Relaxed structures from a DFT study of the Si vacancy on Ni-terminated δ-Ni2Si(100)

They can include metastable forms and reference structures, such as a clean host or a free molecule. Learned potentials proposed many of the starting structures, and made any amorphous part.

A slab (Ni60Si31), relaxed in r2SCAN with the first 40 atoms held:
91
Lattice="7.3951 -7.0088 0 7.3951 7.0088 0 0 0 24" pbc="T T F"
Ni 6.471 -3.084 6.5
Ni 10.168 -3.084 6.5
Ni 6.471 3.924 6.5
Ni 10.168 3.924 6.5
Si 2.773 -0.802 6.693
Si 6.471 -0.802 6.693
Si 10.168 -0.802 6.693
Si 13.866 -0.802 6.693
Si 4.622 -4.306 7.089
Si 8.32 -4.306 7.089
Si 4.622 2.703 7.089
Si 8.32 2.703 7.089
Ni 0.924 0.42 7.282
Ni 4.622 0.42 7.282
Ni 8.32 0.42 7.282
Ni 12.017 0.42 7.282
Ni 4.622 -2.061 7.915
Ni 8.32 -2.061 7.915
Ni 12.017 -2.061 7.915
Ni 8.319 4.948 7.915
Ni 6.471 -4.948 8.333
Ni 2.773 2.061 8.333
Ni 6.471 2.061 8.333
Ni 10.168 2.061 8.333
Ni 2.773 -0.42 8.966
Ni 6.471 -0.42 8.966
Ni 10.168 -0.42 8.966
Ni 13.866 -0.42 8.966
Si 6.471 -2.703 9.159
Si 10.168 -2.703 9.159
Si 6.471 4.306 9.159
Si 10.168 4.306 9.159
Si 0.924 0.802 9.555
Si 4.622 0.801 9.555
Si 8.32 0.802 9.555
Si 12.017 0.802 9.555
Ni 4.622 -3.925 9.748
Ni 8.32 -3.925 9.748
Ni 4.622 3.084 9.748
Ni 8.32 3.084 9.748
Ni 8.337 -1.423 10.339
Ni 8.327 5.574 10.329
Ni 4.637 -1.433 10.352
Ni 11.98 -1.435 10.362
Ni 6.475 -5.553 10.799
Ni 6.47 1.43 10.789
Ni 10.168 1.417 10.798
Ni 2.768 1.468 10.803
Ni 6.443 -3.087 11.392
Ni 10.174 -3.071 11.422
Ni 6.503 3.897 11.362
Ni 10.155 3.922 11.383
Si 2.767 -0.81 11.605
Si 13.881 -0.814 11.589
Si 6.478 -0.794 11.687
Si 10.16 -0.841 11.774
Si 4.6 -4.279 12.048
Si 8.333 -4.266 12.092
Si 4.626 2.747 12.093
Si 8.323 2.715 12.074
Ni 4.618 0.433 12.166
Ni 12.018 0.431 12.179
Ni 0.921 0.451 12.169
Ni 8.325 0.471 12.241
Ni 8.214 -2.011 12.72
Ni 4.576 -2.046 12.783
Ni 12.215 -2.04 12.776
Ni 8.318 4.997 12.765
Ni 6.431 -4.978 13.302
Ni 6.457 1.946 13.25
Ni 2.789 1.991 13.333
Ni 10.189 2.009 13.253
Ni 2.793 -0.375 13.819
Ni 13.862 -0.363 13.828
Ni 10.22 -2.655 13.939
Ni 10.022 -0.273 13.947
Ni 6.673 -0.419 13.954
Si 6.379 -2.684 14.327
Ni 8.312 3.131 14.345
Ni 8.283 -3.885 14.442
Ni 4.543 -3.911 14.465
Si 2.746 -2.584 14.49
Si 0.934 0.836 14.471
Si 4.725 0.79 14.464
Si 11.973 0.829 14.468
Ni 4.7 3.09 14.457
Si 6.501 4.429 14.467
Si 8.487 -1.572 14.969
Ni 11.963 -1.373 15.031
Ni 4.645 -1.392 15.092
Ni 8.323 5.651 15.11
